Relaxed point defects in ZrTa2N (P4/nmm)

Each is one defect in a periodic cell, named by the atoms that it adds and removes. Nearby atoms may have rearranged, and its site needn't be the most stable one. Unless it was free, the lattice is the bulk crystal's, which may come from another functional.

O in place of one N atom (N15OTa32Zr16), relaxed in r2SCAN:
64
Lattice="6.6458 6.6458 0 -6.6458 6.6458 0 0 0 11.1562" pbc="T T T"
N -0.833 2.494 1.109
N 2.494 2.494 1.109
Zr 0.831 4.141 1.097
Zr -2.492 4.154 1.097
Zr 4.154 4.154 1.097
N -4.152 5.813 1.109
N -0.826 5.82 1.119
N 2.487 5.82 1.119
N 5.813 5.813 1.109
Zr -2.505 7.477 1.097
Zr 0.831 7.477 1.101
Zr 4.167 7.477 1.097
N -0.826 9.133 1.119
N 2.487 9.133 1.119
Zr 0.831 10.813 1.097
Zr 0.831 0.831 1.2
Ta -0.829 2.49 3.206
Ta 2.49 2.49 3.206
Ta -4.156 5.817 3.206
Ta -0.826 5.82 3.203
Ta 2.487 5.82 3.203
Ta 5.817 5.817 3.206
Ta -0.826 9.133 3.203
Ta 2.487 9.133 3.203
Ta 0.831 0.831 4.772
Ta -2.492 4.154 4.751
Ta 0.831 4.152 4.76
Ta 4.154 4.154 4.751
Ta -2.494 7.477 4.76
Ta 0.831 7.477 4.761
Ta 4.155 7.477 4.76
Ta 0.831 10.801 4.76
Ta -0.827 2.488 6.402
Ta 2.488 2.488 6.402
Ta -4.158 5.819 6.402
Ta -0.829 5.817 6.393
Ta 2.491 5.817 6.393
Ta 5.819 5.819 6.402
Ta -0.829 9.137 6.393
Ta 2.491 9.137 6.393
Ta 0.831 0.831 7.928
Ta -2.492 4.154 7.937
Ta 4.154 4.154 7.937
Ta 0.831 4.155 7.952
Ta -2.491 7.477 7.952
Ta 0.831 7.477 7.953
Ta 4.152 7.477 7.952
Ta 0.831 10.798 7.952
Zr -0.869 2.531 10.041
Zr 2.531 2.531 10.041
N 0.831 4.145 10.04
N -2.492 4.154 10.041
N 4.154 4.154 10.041
Zr -4.115 5.777 10.041
Zr 5.777 5.777 10.041
N -2.5 7.477 10.04
N 0.831 7.477 10.036
N 4.162 7.477 10.04
N 0.831 10.808 10.04
O 0.831 0.831 10.081
Zr -0.833 5.813 10.057
Zr 2.494 5.813 10.057
Zr -0.833 9.14 10.057
Zr 2.494 9.14 10.057

One Ta vacancy (N16Ta31Zr16), relaxed in r2SCAN:
63
Lattice="6.6458 6.6458 0 -6.6458 6.6458 0 0 0 11.1562" pbc="T T T"
N -0.827 2.488 1.086
N 2.488 2.488 1.086
Zr 0.831 4.136 1.108
Zr -2.492 4.154 1.111
Zr 4.154 4.154 1.111
N -4.158 5.819 1.086
N -0.838 5.808 1.115
N 2.499 5.808 1.115
N 5.819 5.819 1.086
Zr -2.51 7.477 1.108
Zr 0.831 7.477 1.113
Zr 4.172 7.477 1.108
N -0.838 9.145 1.115
N 2.499 9.145 1.115
Zr 0.831 10.817 1.108
Zr 0.831 0.831 1.224
Ta -0.845 2.506 3.226
Ta 2.506 2.506 3.226
Ta -4.14 5.801 3.226
Ta -0.844 5.802 3.201
Ta 2.505 5.802 3.201
Ta 5.801 5.801 3.226
Ta -0.844 9.151 3.201
Ta 2.505 9.151 3.201
Ta 0.831 0.831 4.657
Ta 0.831 7.477 4.721
Ta -2.492 4.154 4.771
Ta 0.831 4.155 4.782
Ta 4.154 4.154 4.771
Ta -2.491 7.477 4.782
Ta 4.152 7.477 4.782
Ta 0.831 10.798 4.782
Ta -0.769 2.431 6.446
Ta 2.431 2.431 6.446
Ta -0.841 5.805 6.369
Ta 2.502 5.805 6.369
Ta -4.215 5.876 6.446
Ta 5.876 5.876 6.446
Ta -0.841 9.148 6.369
Ta 2.502 9.148 6.369
Ta 0.831 4.241 7.95
Ta -2.405 7.477 7.95
Ta 4.066 7.477 7.95
Ta 0.831 10.712 7.95
Ta -2.492 4.154 7.957
Ta 4.154 4.154 7.957
Ta 0.831 7.477 7.96
Zr -0.754 2.416 10.036
Zr 2.416 2.416 10.036
N 0.831 4.132 10.033
N -2.492 4.154 10.037
N 4.154 4.154 10.037
Zr -4.23 5.891 10.036
Zr 5.891 5.891 10.036
N -2.513 7.477 10.033
N 0.831 7.477 10.041
N 4.175 7.477 10.033
N 0.831 10.821 10.033
N 0.831 0.831 10.139
Zr -0.843 5.803 10.063
Zr 2.504 5.803 10.063
Zr -0.843 9.15 10.063
Zr 2.504 9.15 10.063

One Zr vacancy (N16Ta32Zr15), relaxed in r2SCAN:
63
Lattice="6.6458 6.6458 0 -6.6458 6.6458 0 0 0 11.1562" pbc="T T T"
N -0.887 2.548 1.125
N 2.548 2.548 1.125
Zr 0.831 4.107 1.105
Zr -2.492 4.154 1.113
Zr 4.154 4.154 1.113
N -4.098 5.759 1.125
N -0.834 5.812 1.119
N 2.495 5.812 1.119
N 5.759 5.759 1.125
Zr -2.538 7.477 1.105
Zr 0.831 7.477 1.108
Zr 4.2 7.477 1.105
N -0.834 9.141 1.119
N 2.495 9.141 1.119
Zr 0.831 10.846 1.105
Ta -0.745 2.406 3.145
Ta 2.406 2.406 3.145
Ta -4.239 5.901 3.145
Ta 5.901 5.901 3.145
Ta -0.826 5.82 3.204
Ta 2.488 5.82 3.204
Ta -0.826 9.133 3.204
Ta 2.488 9.133 3.204
Ta 0.831 4.138 4.744
Ta -2.492 4.154 4.726
Ta 4.154 4.154 4.726
Ta -2.507 7.477 4.744
Ta 0.831 7.477 4.745
Ta 4.169 7.477 4.744
Ta 0.831 10.815 4.744
Ta 0.831 0.831 4.912
Ta -0.857 2.518 6.415
Ta 2.518 2.518 6.415
Ta -4.127 5.789 6.415
Ta -0.83 5.816 6.38
Ta 2.491 5.816 6.38
Ta 5.789 5.789 6.415
Ta -0.83 9.137 6.38
Ta 2.491 9.137 6.38
Ta 0.831 0.831 7.896
Ta 0.831 4.149 7.956
Ta -2.492 4.154 7.958
Ta 4.154 4.154 7.958
Ta -2.496 7.477 7.956
Ta 0.831 7.477 7.966
Ta 4.158 7.477 7.956
Ta 0.831 10.804 7.956
N 0.831 0.831 9.953
N 0.831 4.135 10.049
N -2.51 7.477 10.049
N 0.831 7.477 10.046
N 4.172 7.477 10.049
N 0.831 10.818 10.049
Zr -0.796 2.457 10.088
Zr 2.457 2.457 10.088
N -2.492 4.154 10.052
N 4.154 4.154 10.052
Zr -4.189 5.85 10.088
Zr -0.843 5.803 10.059
Zr 2.504 5.803 10.059
Zr 5.85 5.85 10.088
Zr -0.843 9.15 10.059
Zr 2.504 9.15 10.059

One N vacancy (N15Ta32Zr16), relaxed in r2SCAN:
63
Lattice="6.6458 6.6458 0 -6.6458 6.6458 0 0 0 11.1562" pbc="T T T"
N -0.839 2.501 1.098
N 2.501 2.501 1.098
Zr 0.831 4.113 1.092
Zr -2.492 4.154 1.109
Zr 4.154 4.154 1.109
N -4.145 5.806 1.098
N -0.828 5.818 1.117
N 2.489 5.818 1.117
N 5.806 5.806 1.098
Zr -2.532 7.477 1.092
Zr 0.831 7.477 1.109
Zr 4.194 7.477 1.092
N -0.828 9.135 1.117
N 2.489 9.135 1.117
Zr 0.831 10.84 1.092
Zr 0.831 0.831 1.17
Ta -0.827 2.489 3.206
Ta 2.489 2.489 3.206
Ta -4.157 5.819 3.206
Ta -0.831 5.815 3.198
Ta 2.492 5.815 3.198
Ta 5.819 5.819 3.206
Ta -0.831 9.138 3.198
Ta 2.492 9.138 3.198
Ta 0.831 0.831 4.751
Ta -2.492 4.154 4.761
Ta 0.831 4.15 4.764
Ta 4.154 4.154 4.761
Ta -2.496 7.477 4.764
Ta 0.831 7.477 4.756
Ta 4.157 7.477 4.764
Ta 0.831 10.803 4.764
Ta -0.813 2.474 6.396
Ta 2.474 2.474 6.396
Ta -4.172 5.833 6.396
Ta -0.831 5.815 6.39
Ta 2.492 5.815 6.39
Ta 5.833 5.833 6.396
Ta -0.831 9.138 6.39
Ta 2.492 9.138 6.39
Ta -2.492 4.154 7.937
Ta 4.154 4.154 7.937
Ta 0.831 4.15 7.963
Ta -2.496 7.477 7.963
Ta 0.831 7.477 7.95
Ta 4.157 7.477 7.963
Ta 0.831 10.803 7.963
Ta 0.831 0.831 8.073
Zr -0.855 2.516 10.033
Zr 2.516 2.516 10.033
N -2.492 4.154 10.048
N 0.831 4.189 10.047
N 4.154 4.154 10.048
Zr -4.13 5.791 10.033
Zr 5.791 5.791 10.033
N -2.457 7.477 10.047
N 0.831 7.477 10.04
N 4.119 7.477 10.047
N 0.831 10.764 10.047
Zr -0.837 5.809 10.053
Zr 2.498 5.809 10.053
Zr -0.837 9.144 10.053
Zr 2.498 9.144 10.053
